Relaxed structures from a DFT study of Cl on O's site in amorphous In-Ga-Zn oxide (In:Ga:Zn = 3:1:1)

They can include metastable forms and reference structures, such as a clean host or a free molecule. Learned potentials proposed many of the starting structures, and made any amorphous part.

A periodic cell (ClGa14In42O97Zn14, charge +1), relaxed in r2SCAN:
168
Lattice="12.9117 0 0 0 12.9117 0 0 0 12.9117" pbc="T T T"
O 0.648 3.444 0.022
O 2.446 5.448 0.03
O 10.659 3.137 0.122
O 12.309 6.025 0.264
O 10.043 7.917 0.299
O 2.136 8.246 0.435
In 12.15 1.806 0.604
O 10.841 12.83 0.623
O 8.009 12.454 0.746
O 8.984 5.592 0.81
O 4.862 8.791 0.875
In 6.108 11.296 0.852
In 3.705 6.895 1.099
Zn 8.543 9.019 1.055
O 0.804 0.518 1.166
O 12.035 9.555 1.228
O 3.896 11.514 1.151
In 12.544 11.656 1.211
In 3.995 0.836 1.436
In 7.053 1.507 1.421
In 0.884 5.155 1.479
Ga 7.159 6 1.51
Zn 0.654 8.34 1.585
O 3.016 2.79 1.714
In 9.267 3.669 1.662
In 10.867 6.436 1.694
O 5.329 5.823 1.897
O 5.809 0.104 2.287
O 7.447 7.695 2.41
O 9.303 10.231 2.379
In 9.498 12.445 2.353
O 8.966 1.681 2.515
O 5.829 2.909 2.519
O 10.918 4.537 2.546
O 0.11 6.915 2.715
O 2.786 5.875 2.806
In 4.144 4.184 2.895
O 7.826 4.758 2.852
In 5.613 8.701 2.896
Cl 1.228 10.467 2.886
O 6.481 10.571 2.936
O 12.271 1.798 3.103
In 1.537 2.023 3.129
Zn 11.014 9.67 3.069
Zn 3.481 11.263 3.09
O 11.409 11.741 3.095
O 3.018 0.269 3.26
O 0.836 4.104 3.326
O 10.164 7.462 3.373
O 3.769 9.408 3.471
Ga 6.703 3.807 3.95
Zn 8.135 10.295 3.954
Zn 6.324 12.369 4.004
In 11.806 3.683 4.157
In 1.338 6.064 4.34
In 8.311 7.27 4.317
O 8.329 12.25 4.313
Zn 9.171 2.067 4.401
In 12.201 0.09 4.528
O 3.197 2.843 4.485
O 11.818 9.017 4.728
O 5.213 4.585 4.777
Ga 11.289 7.282 4.847
O 7.294 2.315 4.887
O 5.685 8.167 5.026
O 1.149 0.92 5.094
O 12.203 5.744 5.098
In 3.406 0.864 5.3
O 9.965 3.608 5.312
In 0.692 9.812 5.287
O 10.484 0.936 5.408
O 7.578 5.711 5.379
O 1.764 7.888 5.446
O 8.243 9.099 5.44
O 5.035 12.506 5.384
In 3.727 8.815 5.458
Zn 5.738 6.3 5.743
O 2.549 10.613 5.711
O 12.647 11.537 5.999
O 12.455 3.061 6.179
In 3.55 4.025 6.234
O 9.998 7.205 6.2
O 1.675 5.08 6.315
In 9.22 12.47 6.267
Ga 0.828 1.893 6.643
In 9.069 5.063 6.643
O 3.957 6.212 6.612
Ga 7.013 2.143 6.663
Zn 6.624 9.041 6.825
Zn 10.596 2.445 6.947
Ga 9.605 8.914 6.935
O 10.039 10.761 6.934
In 12.618 5.037 7.045
O 2.619 2.082 7.055
O 7.569 0.375 7.225
O 5.309 1.739 7.232
In 5.459 12.437 7.445
In 2.173 7.031 7.47
O 7.976 3.386 7.551
O 6.088 7.233 7.629
Ga 2.575 10.637 7.566
O 3.397 8.953 7.661
O 10.828 4.374 7.83
O 0.123 6.917 7.837
O 3.341 12.266 7.826
O 5.891 10.476 7.903
In 11.931 10.981 7.867
O 4.571 4.161 8.1
O 10.067 1.046 8.248
O 8.261 9.033 8.2
O 0.303 1.213 8.294
Ga 4.819 5.996 8.417
O 0.965 10.234 8.369
O 11.014 8.99 8.547
O 8.739 5.766 8.61
In 2.253 0.795 8.88
Ga 5.031 2.575 8.889
In 7.416 7.351 9.219
In 8.065 0.724 9.32
Zn 7.406 4.258 9.258
O 3.312 6.76 9.289
Ga 10.14 4.741 9.515
Zn 4.059 8.638 9.534
In 12.174 7.458 9.639
O 5.954 12.793 9.564
In 11.605 1.056 9.781
O 6.131 5.667 9.793
O 11.918 11.793 9.753
O 3.737 1.814 9.904
O 6.668 2.477 9.857
In 9.539 9.774 9.871
In 6.352 10.736 10.011
O 8.347 11.552 10.167
O 5.869 8.715 10.345
O 11.182 3.287 10.37
O 0.687 6.023 10.493
In 0.801 10.593 10.486
O 2.188 12.38 10.508
O 10.866 6.081 10.6
O 8.668 8.057 10.698
O 8.769 4.356 10.822
O 2.596 9.241 10.783
O 9.421 1.113 10.951
In 4.412 0.191 11.134
O 12.532 8.86 11.155
In 2.257 7.053 11.34
O 12.766 1.063 11.54
In 12.358 4.666 11.591
Zn 5.39 5.555 11.592
Ga 9.459 2.839 11.67
O 4.98 11.133 11.678
Zn 6.238 2.694 11.811
O 10.236 10.388 11.779
O 4.714 3.832 11.913
In 9.046 6.431 11.852
O 4.327 7.128 11.915
In 9.358 12.218 12.075
Ga 1.371 0.173 12.151
Ga 5.963 8.307 12.252
O 2.93 1.156 12.463
Ga 11.287 9.084 12.502
In 2.815 3.338 12.566
O 6.897 6.653 12.564
O 1.097 11.199 12.556
O 5.594 1.04 12.715
In 3.184 10.053 12.713
O 7.168 9.69 12.809
O 7.921 2.809 12.9

A periodic cell (ClGa14In42O97Zn14, charge +1), relaxed in HSE06:
168
Lattice="12.9117 0 0 0 12.9117 0 0 0 12.9117" pbc="T T T"
O 10.625 3.092 0.141
O 2.433 5.455 0.051
O 12.267 5.976 0.272
O 10.055 7.916 0.306
O 2.148 8.254 0.438
In 12.155 1.809 0.493
O 10.841 12.818 0.598
O 8.017 12.447 0.736
O 8.975 5.592 0.825
O 4.856 8.758 0.894
In 6.112 11.296 0.851
O 0.766 0.553 1.144
In 3.703 6.882 1.104
Zn 8.545 9.005 1.075
O 3.904 11.515 1.126
O 12.046 9.586 1.212
In 12.546 11.685 1.206
In 4.015 0.869 1.436
In 7.058 1.492 1.405
In 0.869 5.158 1.463
Ga 7.139 5.981 1.52
Zn 0.66 8.363 1.584
O 2.997 2.801 1.716
In 9.258 3.659 1.668
In 10.852 6.415 1.704
O 5.308 5.757 1.843
O 5.813 0.089 2.265
In 9.507 12.45 2.335
O 7.411 7.669 2.443
O 9.313 10.236 2.384
O 8.954 1.668 2.517
O 5.772 2.841 2.516
O 10.882 4.529 2.576
O 0.124 6.909 2.682
O 7.781 4.695 2.83
O 2.808 5.894 2.832
In 4.127 4.188 2.894
In 5.601 8.724 2.908
Cl 1.216 10.491 2.89
O 6.48 10.572 2.933
Zn 11.04 9.707 3.049
Zn 3.466 11.284 3.048
In 1.525 2.037 3.134
O 11.414 11.779 3.088
O 3.013 0.298 3.233
O 12.298 1.798 3.196
O 0.825 4.122 3.295
O 10.152 7.441 3.374
O 3.77 9.446 3.477
Ga 6.665 3.734 3.917
Zn 8.134 10.301 3.944
Zn 6.317 12.38 3.998
In 11.814 3.689 4.163
In 1.335 6.074 4.322
In 8.316 7.291 4.329
O 8.327 12.246 4.305
Zn 9.182 2.059 4.408
O 3.174 2.86 4.484
In 12.203 0.095 4.559
O 11.849 9.008 4.676
O 5.221 4.563 4.763
Ga 11.283 7.293 4.839
O 7.302 2.297 4.893
O 5.641 8.169 5.03
O 1.167 0.897 5.123
O 12.209 5.762 5.087
In 3.403 0.884 5.271
O 9.98 3.6 5.325
In 0.687 9.818 5.283
O 10.473 0.913 5.436
O 7.6 5.753 5.395
O 1.764 7.889 5.443
In 3.702 8.836 5.445
O 8.225 9.107 5.442
O 5.03 12.546 5.387
Zn 5.738 6.293 5.732
O 2.525 10.608 5.729
O 12.615 11.511 6.006
O 12.479 3.074 6.189
In 3.545 4.03 6.235
O 10.016 7.238 6.202
In 9.204 12.438 6.24
O 1.673 5.091 6.292
Ga 0.857 1.909 6.645
In 9.064 5.05 6.644
O 3.965 6.177 6.621
Ga 7.033 2.13 6.67
Zn 6.603 9.027 6.839
Ga 9.586 8.92 6.94
O 10.033 10.757 6.941
O 2.651 2.078 7.043
Zn 10.611 2.451 6.955
In 12.62 5.057 7.026
O 7.602 0.369 7.236
O 5.343 1.724 7.25
In 5.453 12.444 7.448
O 7.975 3.39 7.542
In 2.189 7.022 7.457
O 6.077 7.227 7.644
Ga 2.567 10.621 7.579
O 3.396 8.945 7.652
O 10.84 4.403 7.828
O 0.154 6.9 7.866
O 5.906 10.494 7.899
In 11.924 10.959 7.883
O 3.353 12.235 7.857
O 4.571 4.143 8.099
O 8.257 9.011 8.212
O 10.087 1.094 8.296
O 0.349 1.247 8.304
Ga 4.816 5.976 8.42
O 0.962 10.232 8.388
O 8.738 5.754 8.606
O 11.004 9.002 8.573
In 2.277 0.781 8.874
Ga 5.043 2.565 8.891
In 7.41 7.327 9.219
In 8.074 0.712 9.326
Zn 7.42 4.25 9.262
O 3.314 6.755 9.279
Ga 10.156 4.754 9.517
Zn 4.062 8.622 9.536
In 12.186 7.48 9.641
O 5.968 12.793 9.564
O 11.957 11.816 9.735
In 11.639 1.067 9.755
O 6.13 5.656 9.792
O 3.756 1.786 9.895
O 6.676 2.477 9.858
In 9.506 9.74 9.884
In 6.345 10.742 10.001
O 8.342 11.533 10.168
O 11.204 3.314 10.385
O 5.871 8.728 10.359
O 0.696 6.074 10.523
In 0.807 10.607 10.494
O 2.205 12.382 10.512
O 10.872 6.106 10.585
O 8.647 8.024 10.702
O 8.789 4.364 10.828
O 2.605 9.249 10.798
O 9.388 1.113 10.967
In 4.421 0.188 11.14
O 12.528 8.882 11.154
In 2.27 7.074 11.353
O 12.793 1.058 11.498
In 12.378 4.697 11.559
Zn 5.387 5.555 11.594
Ga 9.435 2.837 11.678
O 5.001 11.143 11.677
Zn 6.218 2.698 11.809
O 10.218 10.38 11.764
O 4.686 3.833 11.894
In 9.054 6.425 11.868
O 4.322 7.126 11.919
Ga 1.393 0.175 12.143
In 9.357 12.211 12.064
Ga 5.967 8.299 12.263
O 2.939 1.162 12.472
Ga 11.284 9.096 12.501
In 2.81 3.346 12.577
O 6.897 6.649 12.577
O 1.099 11.218 12.557
O 5.59 1.047 12.716
In 3.197 10.048 12.713
O 7.154 9.676 12.849
O 7.901 2.818 12.909
O 0.649 3.455 12.884
